Relaxed surfaces of CsSb2Rh8Hf2 (P4/mmm)

Miller indices refer to the conventional cell with roughly a = 4.0 Å, c = 16.1 Å. A slab's termination, or an adsorbate's site, needn't be the most stable one. Unless it was free, the lattice is the bulk crystal's, which may come from another functional.

A (001) slab (2 Cs, 4 Hf, 16 Rh and 4 Sb atoms), relaxed in r2SCAN:
26
Lattice="5.6034 0 0 0 5.6034 0 0 0 32.8338" pbc="T T F"
Cs 0 0 8.486
Sb 2.802 0 10.851
Sb 0 2.802 10.851
Rh 1.399 1.399 12.568
Rh 4.204 1.399 12.568
Rh 1.399 4.204 12.568
Rh 4.204 4.204 12.568
Hf 0 0 14.42
Hf 2.802 2.802 14.423
Rh 2.802 0 14.512
Rh 0 2.802 14.512
Rh 1.401 1.401 16.417
Rh 4.203 1.401 16.417
Rh 1.401 4.203 16.417
Rh 4.203 4.203 16.417
Rh 2.802 0 18.322
Rh 0 2.802 18.322
Hf 0 0 18.41
Hf 2.802 2.802 18.414
Rh 1.402 1.402 20.266
Rh 4.201 1.402 20.266
Rh 1.402 4.201 20.266
Rh 4.201 4.201 20.266
Sb 2.802 0 21.982
Sb 0 2.802 21.982
Cs 2.802 2.802 24.348

A (113) slab (5 Cs, 10 Hf, 40 Rh and 10 Sb atoms), relaxed in r2SCAN with the first 23 atoms held:
65
Lattice="5.6034 0 0 2.8017 18.4763 0 0 0 28.9229" pbc="T T F"
Hf 5.603 3.003 12.308
Rh 2.802 3.081 12.347
Rh 1.401 0.714 12.712
Rh 4.203 0.714 12.712
Sb 5.603 11.002 13.248
Sb 2.802 17.028 13.18
Rh 1.401 8.84 13.716
Rh 4.203 8.84 13.716
Rh 2.802 6.474 14.081
Hf 5.603 6.552 14.12
Rh 1.401 4.14 14.461
Rh 4.203 4.14 14.461
Cs 2.802 13.378 14.461
Hf 2.802 1.728 14.803
Rh 5.603 1.806 14.842
Rh 4.203 17.916 15.207
Rh 7.004 17.916 15.207
Sb 2.802 9.728 15.743
Sb 5.603 15.754 15.675
Rh 1.401 7.566 16.211
Rh 4.203 7.566 16.211
Rh 5.603 5.199 16.576
Hf 2.802 5.277 16.615
Sb 5.603 2.704 8.11
Cs 2.802 17.324 8.379
Rh 4.288 11.14 8.67
Rh 6.919 11.14 8.67
Rh 2.802 8.96 9.145
Hf 5.603 8.983 9.288
Rh 1.44 6.678 9.573
Rh 4.163 6.678 9.573
Hf 2.802 4.262 9.939
Rh 5.603 4.501 9.868
Rh 1.396 2.012 10.195
Rh 4.208 2.012 10.195
Sb 2.802 12.244 10.478
Sb 5.603 18.339 10.653
Rh 4.214 10.141 11.223
Rh 6.993 10.141 11.223
Rh 5.603 7.734 11.637
Hf 2.802 7.844 11.642
Cs 5.603 14.668 11.641
Rh 1.421 5.395 11.991
Rh 4.182 5.395 11.991
Rh 1.38 2.885 16.932
Rh 4.223 2.885 16.932
Hf 5.603 0.436 17.281
Rh 2.802 0.546 17.286
Cs 5.603 12.089 17.282
Rh 4.214 16.615 17.7
Rh 6.993 16.615 17.7
Sb 5.603 8.417 18.27
Sb 2.802 14.512 18.444
Rh 1.406 6.268 18.728
Rh 4.197 6.268 18.728
Hf 5.603 4.018 18.984
Rh 2.802 3.779 19.055
Rh 1.361 1.602 19.35
Rh 4.242 1.602 19.35
Hf 5.603 17.773 19.635
Rh 2.802 17.796 19.778
Rh 4.288 15.616 20.253
Rh 6.919 15.616 20.253
Cs 2.802 9.432 20.544
Sb 2.802 5.576 20.813

A (111) slab (8 Cs, 16 Hf, 64 Rh and 16 Sb atoms), relaxed in r2SCAN with the first 34 atoms held:
104
Lattice="5.6034 0 0 0 33.3812 0 0 0 27.4278" pbc="T T F"
Hf 0 5.205 11.998
Rh 2.802 5.292 12.013
Hf 2.802 21.896 11.998
Rh 0 21.982 12.013
Rh 2.802 9.047 12.653
Hf 0 9.134 12.667
Rh 0 25.738 12.653
Hf 2.802 25.824 12.667
Rh 1.401 3.142 13.068
Rh 4.203 3.142 13.068
Rh 1.401 19.833 13.068
Rh 4.203 19.833 13.068
Sb 2.802 12.65 13.266
Sb 0 29.34 13.266
Rh 1.401 6.934 13.714
Rh 4.203 6.934 13.714
Cs 0 15.28 13.714
Rh 1.401 23.625 13.714
Rh 4.203 23.625 13.714
Cs 2.802 31.97 13.714
Sb 0 1.219 14.162
Sb 2.802 17.91 14.162
Rh 1.401 10.726 14.36
Rh 4.203 10.726 14.36
Rh 1.401 27.417 14.36
Rh 4.203 27.417 14.36
Hf 2.802 4.735 14.76
Rh 0 4.821 14.775
Hf 0 21.426 14.76
Rh 2.802 21.512 14.775
Rh 0 8.577 15.415
Hf 2.802 8.663 15.429
Rh 2.802 25.268 15.415
Hf 0 25.354 15.429
Cs 0 18.218 7.362
Sb 2.802 20.567 7.97
Sb 0 3.623 8.127
Rh 1.437 7.909 8.369
Rh 4.166 7.909 8.369
Rh 1.464 11.367 8.802
Rh 4.14 11.367 8.802
Rh 1.357 28.126 8.871
Rh 4.247 28.126 8.871
Rh 0 5.9 9.239
Hf 2.802 5.747 9.343
Rh 2.802 22.725 9.316
Hf 0 22.42 9.453
Cs 0 32.864 9.738
Rh 0 9.495 9.944
Rh 2.802 26.087 9.9
Hf 2.802 9.514 10.036
Hf 0 26.241 10.04
Sb 0 12.979 10.202
Rh 1.43 20.383 10.217
Rh 4.174 20.383 10.217
Rh 1.409 3.634 10.288
Rh 4.194 3.634 10.288
Sb 2.802 29.719 10.326
Cs 2.802 15.703 10.623
Rh 1.406 7.385 11.006
Rh 4.197 7.385 11.006
Rh 1.386 24.115 10.995
Rh 4.217 24.115 10.995
Sb 2.802 1.7 11.343
Sb 0 18.477 11.276
Rh 1.406 11.233 11.589
Rh 4.197 11.233 11.589
Rh 1.394 27.899 11.597
Rh 4.21 27.899 11.597
Rh 1.39 2.664 15.841
Rh 4.214 2.664 15.841
Rh 1.404 19.327 15.827
Rh 4.2 19.327 15.827
Sb 0 12.105 16.134
Sb 2.802 28.837 16.108
Rh 1.389 6.454 16.444
Rh 4.214 6.454 16.444
Rh 1.407 23.164 16.42
Rh 4.196 23.164 16.42
Cs 0 31.502 16.781
Sb 2.802 0.858 17.133
Rh 1.418 10.193 17.183
Rh 4.186 10.193 17.183
Sb 0 17.548 17.171
Rh 1.391 26.916 17.164
Rh 4.212 26.916 17.164
Hf 0 4.335 17.389
Hf 2.802 21.031 17.397
Rh 2.802 4.463 17.522
Rh 0 21.051 17.485
Cs 2.802 14.427 17.669
Hf 0 8.159 17.98
Rh 2.802 7.874 18.12
Hf 2.802 24.803 18.073
Rh 0 24.641 18.172
Rh 1.346 2.444 18.571
Rh 4.257 2.444 18.571
Rh 1.457 19.153 18.597
Rh 4.146 19.153 18.597
Rh 1.439 22.638 19.057
Rh 4.165 22.638 19.057
Sb 2.802 10.092 19.382
Sb 0 26.871 19.37
Cs 2.802 29.188 20.019

A (214) slab (7 Cs, 14 Hf, 56 Rh and 14 Sb atoms), relaxed in r2SCAN with the first 32 atoms held:
91
Lattice="8.8597 0 0 3.5439 17.9154 0 0 0 27.6355" pbc="T T F"
Sb 2.658 1.406 11.792
Rh 8.86 9.281 12.258
Hf 7.088 11.334 12.339
Rh 5.316 13.514 12.364
Hf 3.544 15.695 12.389
Rh 10.632 17.748 12.47
Sb 4.43 7.708 12.936
Rh 2.658 9.631 13.072
Rh 9.746 11.765 13.118
Cs 1.772 4.907 13.178
Rh 7.974 13.865 13.178
Rh 6.202 15.965 13.238
Rh 0.886 0.183 13.283
Sb 7.974 2.107 13.419
Rh 5.316 9.982 13.886
Hf 3.544 12.035 13.966
Rh 10.632 14.215 13.991
Hf 8.86 16.396 14.017
Rh 3.544 0.534 14.097
Sb 9.746 8.409 14.563
Rh 7.974 10.332 14.7
Rh 6.202 12.466 14.745
Cs 7.088 5.608 14.805
Rh 4.43 14.566 14.805
Rh 6.202 0.884 14.911
Rh 11.518 16.666 14.865
Sb 4.43 2.808 15.047
Rh 10.632 10.683 15.513
Hf 8.86 12.736 15.593
Rh 7.088 14.916 15.619
Hf 5.316 17.097 15.644
Rh 8.86 1.235 15.724
Cs 9.547 17.078 6.295
Rh 4.784 7.975 8.018
Sb 4.323 16.794 8.269
Rh 2.745 9.759 8.353
Rh 9.95 11.831 8.435
Rh 6.522 15.558 8.383
Rh 8.014 13.554 8.5
Sb 2.606 6.893 8.826
Rh 7.083 8.114 9.084
Cs 9.156 2.822 9.326
Hf 5.322 10.108 9.263
Rh 3.548 12.168 9.256
Hf 10.606 14.278 9.331
Rh 8.771 16.227 9.267
Rh 9.613 8.394 9.696
Rh 7.967 10.52 9.824
Rh 4.415 14.595 9.896
Rh 6.157 12.551 9.984
Sb 6.082 0.688 10.089
Rh 11.419 16.725 10.057
Rh 3.59 8.545 10.606
Cs 5.159 4.491 10.747
Hf 10.665 10.633 10.76
Rh 8.893 12.821 10.804
Rh 5.32 17.069 10.764
Hf 7.065 14.987 10.894
Sb 8.042 6.993 11.216
Rh 6.22 8.911 11.468
Rh 4.426 11.059 11.555
Rh 2.666 13.183 11.587
Rh 9.741 15.282 11.643
Rh 7.958 17.41 11.678
Sb 6.201 9.096 16.208
Rh 4.453 11.035 16.329
Rh 2.655 13.151 16.349
Rh 9.759 15.245 16.379
Rh 7.964 17.38 16.429
Rh 2.634 1.662 16.496
Sb 0.752 3.459 16.904
Cs 3.442 6.353 16.862
Rh 7.099 11.374 17.134
Hf 5.348 13.42 17.138
Hf 10.636 17.677 17.209
Rh 3.615 15.554 17.272
Rh 5.375 1.863 17.405
Sb 2.717 10.033 17.948
Rh 0.884 0.048 18.029
Rh 9.711 11.83 18.004
Rh 7.957 14.036 18.007
Rh 6.187 15.965 17.989
Rh 7.942 1.963 18.351
Hf 10.6 14.246 18.622
Hf 3.453 0.531 18.652
Rh 3.576 12.389 18.769
Rh 8.878 16.426 18.803
Rh 1.647 2.342 19.05
Cs 8.393 8.329 19.202
Sb 7.573 12.103 19.561
Sb 6.111 0.886 19.876

A (214) slab (7 Cs, 14 Hf, 56 Rh and 14 Sb atoms), relaxed in r2SCAN with the first 35 atoms held:
91
Lattice="8.8597 0 0 3.5439 17.9154 0 0 0 27.3052" pbc="T T F"
Hf 7.088 14.994 11.576
Rh 5.316 17.047 11.656
Sb 7.974 7.007 12.122
Rh 6.202 8.93 12.258
Rh 4.43 11.064 12.304
Cs 5.316 4.206 12.364
Rh 2.658 13.164 12.364
Rh 9.746 15.264 12.424
Rh 7.974 17.398 12.47
Sb 2.658 1.406 12.606
Rh 8.86 9.281 13.072
Hf 7.088 11.334 13.152
Rh 5.316 13.514 13.178
Hf 3.544 15.695 13.203
Rh 10.632 17.748 13.283
Sb 4.43 7.708 13.75
Rh 2.658 9.631 13.886
Rh 9.746 11.765 13.931
Cs 1.772 4.907 13.991
Rh 7.974 13.865 13.991
Rh 0.886 0.183 14.097
Rh 6.202 15.965 14.051
Sb 7.974 2.107 14.233
Rh 5.316 9.982 14.7
Hf 3.544 12.035 14.78
Rh 10.632 14.215 14.805
Hf 8.86 16.396 14.831
Rh 3.544 0.534 14.911
Sb 9.746 8.409 15.377
Rh 7.974 10.332 15.513
Cs 7.088 5.608 15.619
Rh 6.202 12.466 15.559
Rh 4.43 14.566 15.619
Rh 6.202 0.884 15.724
Rh 11.518 16.666 15.679
Cs 9.585 16.985 6.98
Sb 6.311 8.976 7.289
Rh 1.913 7.494 8.126
Rh 7.1 11.332 8.348
Rh 3.541 15.187 8.371
Hf 8.982 9.313 8.523
Hf 5.425 13.432 8.536
Rh 4.484 7.875 8.818
Sb 4.412 17.53 9.149
Rh 2.682 9.782 9.152
Rh 9.785 11.802 9.186
Rh 6.343 15.834 9.175
Rh 8.012 13.769 9.27
Rh 7.052 7.975 9.755
Rh 3.496 12.185 9.917
Hf 5.336 10.071 9.957
Rh 8.77 16.283 10.036
Cs 9.116 3.316 10.143
Hf 10.615 14.302 10.069
Sb 2.809 6.377 10.273
Rh 9.78 8.152 10.677
Rh 8.003 10.359 10.742
Rh 6.218 12.48 10.813
Rh 4.452 14.586 10.817
Rh 11.483 16.704 10.823
Sb 6.154 0.685 10.922
Rh 3.598 8.573 11.453
Hf 10.643 10.614 11.537
Rh 8.88 12.801 11.604
Sb 4.377 2.828 15.939
Hf 8.887 12.75 16.28
Rh 10.631 10.658 16.408
Rh 7.055 14.903 16.369
Hf 5.298 17.075 16.396
Rh 8.845 1.228 16.523
Sb 6.305 9.133 17.097
Rh 4.523 11.012 17.113
Rh 9.811 15.207 17.203
Rh 2.67 13.143 17.285
Rh 2.724 1.424 17.441
Rh 7.988 17.199 17.351
Sb 0.959 3.225 17.892
Cs 3.239 6.806 17.899
Rh 7.171 11.515 17.915
Hf 5.324 13.459 17.867
Rh 3.539 15.6 17.944
Hf 10.607 17.711 17.973
Rh 5.174 1.681 18.143
Rh 7.949 14.151 18.657
Rh 6.021 15.882 18.747
Rh 0.849 0.082 18.798
Rh 9.437 12.157 18.789
Sb 2.776 10.927 18.906
Rh 7.917 1.953 19.076
Sb 5.848 2.243 20.454
Cs 6.444 10.561 20.878

A (211) slab (6 Cs, 12 Hf, 48 Rh and 12 Sb atoms), relaxed in r2SCAN with the first 30 atoms held:
78
Lattice="8.8597 0 0 -3.5439 16.5489 0 0 0 27.0768" pbc="T T F"
Rh 5.316 5.019 11.656
Rh -0.886 12.763 11.714
Sb 0.886 3.316 11.84
Hf 3.544 10.919 11.912
Rh -0.886 8.939 12.125
Hf 3.544 6.958 12.339
Sb -2.658 14.561 12.411
Rh -0.886 5.114 12.537
Rh 1.772 12.858 12.594
Rh 6.202 10.927 12.802
Cs 3.544 0.759 13.006
Rh 1.772 9.033 13.006
Rh 6.202 7.139 13.21
Rh 1.772 5.209 13.418
Rh 4.43 12.953 13.475
Sb 6.202 3.506 13.602
Hf 0 11.109 13.674
Rh 4.43 9.128 13.887
Hf 0 7.147 14.1
Sb 2.658 14.75 14.173
Rh 4.43 5.304 14.299
Rh -1.772 13.048 14.356
Rh 2.658 11.117 14.564
Cs 0 0.949 14.768
Rh -1.772 9.223 14.768
Rh 2.658 7.329 14.972
Rh 7.088 5.399 15.18
Rh 0.886 13.142 15.237
Sb 2.658 3.696 15.363
Hf 5.316 11.299 15.436
Rh -1.855 10.627 7.795
Sb 5.017 12.361 8.213
Rh 6.75 5.744 8.474
Rh 6.463 8.277 8.525
Cs -1.837 15.491 8.549
Hf 1.808 10.382 8.581
Rh -0.001 12.125 8.948
Hf 1.702 6.663 9.063
Rh 4.548 10.005 9.065
Sb 4.669 4.347 9.189
Rh 0.003 8.672 9.42
Rh 4.452 6.923 9.576
Rh 2.81 12.396 9.799
Rh -0.065 4.955 9.872
Hf -1.819 10.712 10.297
Rh 2.647 8.722 10.401
Sb 0.987 14.134 10.432
Cs 6.9 1.058 10.58
Rh 2.651 4.929 10.73
Hf 7.1 6.833 10.734
Rh 5.3 12.667 10.821
Rh 0.903 10.736 11.056
Rh 5.276 8.834 11.307
Rh 0.884 6.951 11.479
Rh 0.879 9.314 15.609
Hf 5.329 7.359 15.83
Rh 0.904 5.497 16.124
Rh 3.569 13.225 16.129
Sb -0.965 14.806 16.143
Rh 3.466 9.396 16.347
Rh -0.861 11.284 16.263
Rh -0.845 7.537 16.66
Rh 3.594 5.616 16.944
Hf 1.851 11.446 17.133
Rh -2.669 13.111 17.128
Sb 7.83 4.085 17.304
Rh 6.425 9.499 17.316
Cs 5.599 0.087 17.507
Hf 1.862 7.553 17.562
Rh 6.182 5.997 17.909
Rh -0.025 13.081 17.88
Rh 4.441 11.049 18.038
Rh 0.069 9.585 18.121
Rh 4.445 8.224 18.358
Rh -0.059 6.148 18.65
Sb 4.065 13.506 18.652
Cs 1.92 2.947 19.176
Sb 4.063 5.974 19.487

A (212) slab (6 Cs, 12 Hf, 48 Rh and 12 Sb atoms), relaxed in r2SCAN with the first 29 atoms held:
78
Lattice="8.8597 0 0 1.7719 16.8311 0 0 0 26.7172" pbc="T T F"
Rh 7.974 5.774 11.598
Rh 1.772 9.721 11.654
Rh 4.43 13.668 11.711
Rh 6.202 7.859 12.056
Hf 8.86 11.856 12.101
Sb 2.658 15.529 12.216
Cs 3.544 1.492 12.521
Rh 1.772 5.961 12.464
Rh 4.43 9.908 12.521
Rh 7.088 13.855 12.577
Sb 6.202 4.287 12.825
Hf 8.86 7.96 12.94
Rh 2.658 11.957 12.986
Rh 4.43 6.148 13.33
Rh 7.088 10.094 13.387
Rh 9.746 14.041 13.443
Rh 2.658 8.232 13.788
Hf 5.316 12.229 13.833
Sb 7.974 15.902 13.948
Rh 7.088 6.334 14.197
Cs 8.86 1.865 14.253
Rh 9.746 10.281 14.253
Rh 3.544 14.228 14.309
Sb 2.658 4.66 14.557
Hf 5.316 8.333 14.672
Rh 7.974 12.33 14.718
Rh 0.886 6.521 15.063
Rh 3.544 10.468 15.119
Rh 6.202 14.415 15.175
Rh 3.335 11.416 8.013
Sb 10.23 13.186 8.283
Cs 3.508 16.227 8.293
Sb 4.709 4.786 8.387
Rh 8.827 8.81 8.357
Rh 4.427 7.324 8.631
Hf 7.084 10.949 8.81
Rh 8.9 5.654 8.952
Rh 5.283 12.82 9.047
Rh 2.664 9.107 9.141
Hf 6.973 7.265 9.536
Rh 9.75 11.004 9.482
Rh 2.653 5.532 9.811
Rh 5.266 9.419 9.932
Rh 8.031 13.179 9.874
Cs 6.824 1.707 9.961
Sb 6.262 14.991 10.324
Rh 0.924 7.527 10.4
Hf 3.516 11.496 10.503
Rh 5.293 5.573 10.758
Rh 7.949 9.517 10.817
Sb 0.888 3.998 10.869
Rh 1.729 13.484 10.854
Hf 3.561 7.584 11.254
Rh 6.228 11.595 11.268
Rh 7.95 8.585 15.492
Hf 1.74 12.611 15.52
Sb 4.415 16.212 15.836
Rh 3.571 6.708 15.934
Rh 6.216 10.674 15.964
Rh 8.871 14.617 16.03
Hf 1.792 8.699 16.264
Sb 7.917 5.183 16.428
Rh 4.403 12.567 16.492
Cs 5.538 1.765 16.725
Rh 8.859 10.775 16.841
Rh 6.123 6.984 16.879
Rh 2.714 14.642 16.976
Hf 7.156 12.949 17.155
Rh 4.416 9.279 17.317
Rh 2.548 11.084 17.638
Rh 8.894 7.352 17.719
Rh 5.266 14.663 17.759
Hf 7.084 9.149 17.902
Rh 9.668 12.88 18.144
Sb 9.525 15.437 18.36
Cs 1.809 4.066 18.542
Sb 3.987 7.082 18.518
Rh 1.967 8.782 18.757

A (210) slab (6 Cs, 12 Hf, 48 Rh and 12 Sb atoms), relaxed in r2SCAN with the first 26 atoms held:
78
Lattice="8.8597 0 0 0 16.4538 0 0 0 26.1257" pbc="T T F"
Sb 7.974 2.668 11.734
Rh 3.544 4.38 11.734
Rh 7.974 6.322 11.734
Rh 3.544 8.227 11.734
Rh 7.974 10.132 11.734
Rh 3.544 12.074 11.734
Sb 7.974 13.786 11.734
Cs 1.772 0 12.62
Rh 6.202 4.38 12.62
Hf 1.772 6.234 12.62
Rh 6.202 8.227 12.62
Hf 1.772 10.219 12.62
Rh 6.202 12.074 12.62
Sb 4.43 2.668 13.506
Rh 0 4.38 13.506
Rh 4.43 6.322 13.506
Rh 0 8.227 13.506
Rh 4.43 10.132 13.506
Rh 0 12.074 13.506
Sb 4.43 13.786 13.506
Cs 7.088 0 14.392
Rh 2.658 4.38 14.392
Hf 7.088 6.234 14.392
Rh 2.658 8.227 14.392
Hf 7.088 10.219 14.392
Rh 2.658 12.074 14.392
Sb 6.559 4.343 7.459
Sb 6.559 12.111 7.459
Rh 1.793 4.762 8.211
Rh 1.793 11.692 8.211
Cs 0.335 0 8.329
Rh 6.188 6.748 8.277
Rh 6.188 9.705 8.277
Rh 1.722 8.227 8.359
Rh 4.426 4.615 8.987
Rh 4.426 11.839 8.987
Hf 8.766 6.294 9.132
Hf 8.766 10.16 9.132
Rh 4.242 8.227 9.18
Sb 2.682 2.842 9.76
Sb 2.682 13.612 9.76
Rh 7.056 4.396 9.971
Rh 2.629 6.347 10.025
Rh 2.629 10.107 10.025
Rh 7.056 12.058 9.971
Rh 7.134 8.227 10.137
Cs 5.324 0 10.261
Rh 0.853 4.402 10.806
Rh 0.853 12.052 10.806
Hf 5.304 6.241 10.874
Rh 0.886 8.227 10.881
Hf 5.304 10.212 10.874
Rh 5.354 8.227 15.228
Rh 5.333 4.385 15.277
Rh 0.874 6.322 15.266
Rh 0.874 10.132 15.266
Rh 5.333 12.069 15.277
Sb 0.89 2.78 15.513
Sb 0.89 13.674 15.513
Hf 3.55 6.274 16.005
Hf 3.55 10.18 16.005
Rh 7.962 8.227 16.142
Rh 7.898 4.432 16.288
Rh 7.898 12.022 16.288
Cs 3.587 0 16.411
Rh 1.759 8.227 17.124
Rh 1.814 4.643 17.179
Rh 6.132 6.556 17.167
Rh 6.132 9.898 17.167
Rh 1.814 11.811 17.179
Hf 8.85 6.344 17.72
Hf 8.85 10.11 17.72
Sb 5.729 4.076 17.836
Sb 5.729 12.377 17.836
Rh 4.233 8.227 17.968
Cs 8.362 0 18.282
Rh 3.788 5.779 18.465
Rh 3.788 10.675 18.465

A (112) slab (8 Cs, 16 Hf, 64 Rh and 16 Sb atoms), relaxed in r2SCAN with the first 40 atoms held:
104
Lattice="5.6034 0 0 0 34.7634 0 0 0 27.0167" pbc="T T F"
Rh 1.401 5.53 11.554
Rh 4.203 5.53 11.554
Rh 1.401 22.911 11.554
Rh 4.203 22.911 11.554
Sb 2.802 11.244 12.02
Sb 2.802 28.625 12.02
Hf 2.802 3.192 12.238
Hf 2.802 20.574 12.238
Rh 0 3.275 12.266
Rh 0 20.657 12.266
Rh 1.401 9.171 12.794
Rh 4.203 9.171 12.794
Rh 1.401 26.553 12.794
Rh 4.203 26.553 12.794
Cs 0 13.769 12.88
Cs 0 31.151 12.88
Rh 1.401 0.985 12.966
Rh 4.203 0.985 12.966
Rh 1.401 18.367 12.966
Rh 4.203 18.367 12.966
Rh 0 6.881 13.494
Hf 2.802 6.964 13.522
Rh 0 24.263 13.494
Hf 2.802 24.346 13.522
Sb 2.802 16.294 13.74
Sb 2.802 33.676 13.74
Rh 1.401 4.626 14.206
Rh 4.203 4.626 14.206
Rh 1.401 22.008 14.206
Rh 4.203 22.008 14.206
Sb 0 10.34 14.672
Sb 0 27.722 14.672
Hf 0 2.289 14.89
Rh 2.802 2.372 14.918
Hf 0 19.671 14.89
Rh 2.802 19.753 14.918
Rh 1.401 8.268 15.446
Rh 4.203 8.268 15.446
Rh 1.401 25.649 15.446
Rh 4.203 25.649 15.446
Sb 2.802 2.191 8.159
Rh 0 8.546 8.247
Sb 0 11.122 8.163
Sb 2.802 19.59 8.166
Hf 2.802 8.723 8.468
Rh 1.396 6.431 8.982
Rh 4.208 6.431 8.982
Sb 0 29.015 8.969
Cs 2.802 15.493 9.078
Rh 1.361 23.806 9.061
Rh 4.243 23.806 9.061
Cs 2.802 32.377 9.268
Rh 2.802 4.288 9.585
Rh 2.802 21.681 9.603
Hf 0 4.077 9.715
Hf 0 21.507 9.705
Rh 1.379 10.108 10.134
Rh 4.224 10.108 10.134
Rh 1.475 27.397 10.178
Rh 4.129 27.397 10.178
Rh 1.4 1.886 10.305
Rh 4.203 1.886 10.305
Rh 1.388 19.283 10.299
Rh 4.215 19.283 10.299
Rh 2.802 25.155 10.849
Rh 2.802 7.814 10.873
Hf 0 7.878 10.868
Hf 0 25.253 10.919
Sb 0 17.201 11.035
Sb 0 34.577 11.033
Rh 1.418 0.085 15.628
Rh 4.185 0.085 15.628
Rh 1.415 17.463 15.618
Rh 4.188 17.463 15.618
Hf 0 6.041 16.016
Rh 2.802 5.948 16.086
Cs 2.802 12.714 16.142
Hf 0 23.407 16.106
Rh 2.802 23.37 16.141
Cs 2.802 30.199 16.104
Sb 0 15.472 16.593
Sb 0 32.884 16.653
Rh 1.376 3.778 16.792
Rh 4.227 3.778 16.792
Rh 1.383 21.086 16.834
Rh 4.22 21.086 16.834
Hf 2.802 1.52 17.402
Hf 2.802 18.859 17.421
Rh 0 1.566 17.515
Sb 2.802 9.008 17.547
Rh 0 18.902 17.55
Sb 2.802 26.624 17.479
Rh 1.368 6.898 18.034
Rh 4.236 6.898 18.034
Rh 1.33 24.552 18.12
Rh 4.273 24.552 18.12
Rh 1.465 16.776 18.28
Rh 4.138 16.776 18.28
Rh 1.475 34.235 18.299
Rh 4.128 34.235 18.299
Hf 2.802 22.461 18.598
Rh 0 22.328 18.717
Cs 0 9.331 19.983
Cs 0 26.767 20.21
